Relaxed structures from a DFT study of the aqueous cleavage of the Ge-Si bond of Ge(SiH3)(OH)2-SiH3 (a cluster model of SiGe) by HF with HCl; 3 further explicit waters, its parts already together

They can include metastable forms and fragments. Learned potentials proposed many of the starting structures.

The reactants' complex (1 Cl, 1 F, 1 Ge, 16 H, 5 O and 2 Si atoms, singlet), relaxed in B3LYP-D4 in a continuum of water:
26
pbc="F F F"
O 0.022 0.042 1.464
Ge 0.053 -1.429 0.381
O 0.503 -0.673 -1.309
Si -2.171 -2.318 0.1
Si 2.022 -2.64 1.033
F 2.467 0.721 -1.307
Cl -2.471 1.671 0.645
O -1.393 0.843 -2.164
O 1.747 1.844 0.728
O -0.041 3.594 0.087
H -0.811 0.564 1.328
H 1.107 2.599 0.469
H -2.888 -2.122 1.381
H -2.843 -1.61 -1.012
H -2.035 -3.762 -0.206
H 2.292 -3.68 0.013
H 3.144 -1.676 1.121
H 1.747 -3.255 2.352
H 1.135 1.13 1.115
H -0.249 -0.094 -1.698
H -1.831 1.126 -1.322
H -2.071 0.345 -2.647
H -0.866 3.082 0.273
H 2.113 1.415 -0.162
H 1.397 -0.081 -1.337
H -0.08 4.364 0.676

The products' complex (1 Cl, 1 F, 1 Ge, 16 H, 5 O and 2 Si atoms, singlet), relaxed in B3LYP-D4 in a continuum of water:
26
pbc="F F F"
O 0.75 0.759 0.926
Ge 0.525 0.946 -0.843
O -0.097 -0.612 -1.499
Si -0.719 2.802 -1.707
Si 3.724 -1.72 0.127
F 2.234 0.931 -1.367
Cl -1.744 2.33 1.815
O -2.547 -0.531 1.444
O -2.785 -0.887 -1.059
O -0.268 -1.616 1.843
H 0.062 1.308 1.384
H 0.341 -1.392 -1.116
H -0.289 2.946 -3.117
H -2.148 2.443 -1.615
H -0.363 3.993 -0.91
H 2.346 -2.074 -0.291
H 3.682 -0.609 1.107
H 4.356 -2.905 0.76
H -0.04 -1.768 2.774
H 4.52 -1.319 -1.058
H -1.668 -1.027 1.664
H -3.248 -0.157 -1.5
H -2.704 -0.658 0.424
H -1.837 -0.802 -1.33
H -2.346 0.453 1.587
H 0.264 -0.833 1.56

An intermediate (1 Cl, 1 F, 1 Ge, 16 H, 5 O and 2 Si atoms, singlet), relaxed in B3LYP-D4 in a continuum of water:
26
pbc="F F F"
O -0.801 -0.69 -1.154
Ge 0.2 0.855 -1.065
O 2.014 -0.81 -1.434
Si 1.175 1.277 1.093
Si 0.882 1.573 -3.252
F -1.35 1.883 -0.827
Cl 2.102 -2.632 1.023
O -0.499 -2.239 2.621
O -2.777 1.237 1.395
O -2.141 -1.223 0.953
H -0.285 -1.435 -1.501
H 2.071 -1.42 -0.649
H 2.633 1.025 1.058
H 0.509 0.422 2.1
H 0.918 2.706 1.402
H 0.52 0.505 -4.216
H 2.349 1.786 -3.249
H 0.183 2.835 -3.595
H -2.307 1.616 0.619
H 2.9 -0.421 -1.513
H 0.351 -2.385 2.125
H -0.783 -3.121 2.909
H -2.361 1.644 2.172
H -2.409 -0.28 1.243
H -1.596 -1.08 0.092
H -1.498 -1.628 1.652

An intermediate (1 Cl, 1 F, 1 Ge, 16 H, 5 O and 2 Si atoms, singlet), relaxed in B3LYP-D4 in a continuum of water:
26
pbc="F F F"
O 0.7 -1.22 -0.093
Ge -0.542 0.362 -1.501
O -0.514 1.452 0.047
Si 1.495 0.556 -2.759
Si -2.151 -1.41 -1.345
F -1.524 1.632 -2.425
Cl 3.554 -0.215 0.524
O -1.893 0.585 1.998
O 1.762 2.24 0.846
O -0.461 -1.696 2.407
H 1.628 -0.934 0.107
H 0.417 1.759 0.389
H 2.276 1.701 -2.241
H 2.262 -0.706 -2.685
H 1.072 0.819 -4.157
H -3.446 -0.936 -1.889
H -1.628 -2.527 -2.168
H -2.3 -1.833 0.065
H -1.856 1.169 2.771
H 0.168 -1.701 3.147
H -1.07 1.121 0.854
H -1.429 -0.247 2.263
H 1.737 2.483 1.785
H 2.393 1.471 0.788
H 0.298 -1.393 0.788
H -0.95 -2.531 2.482
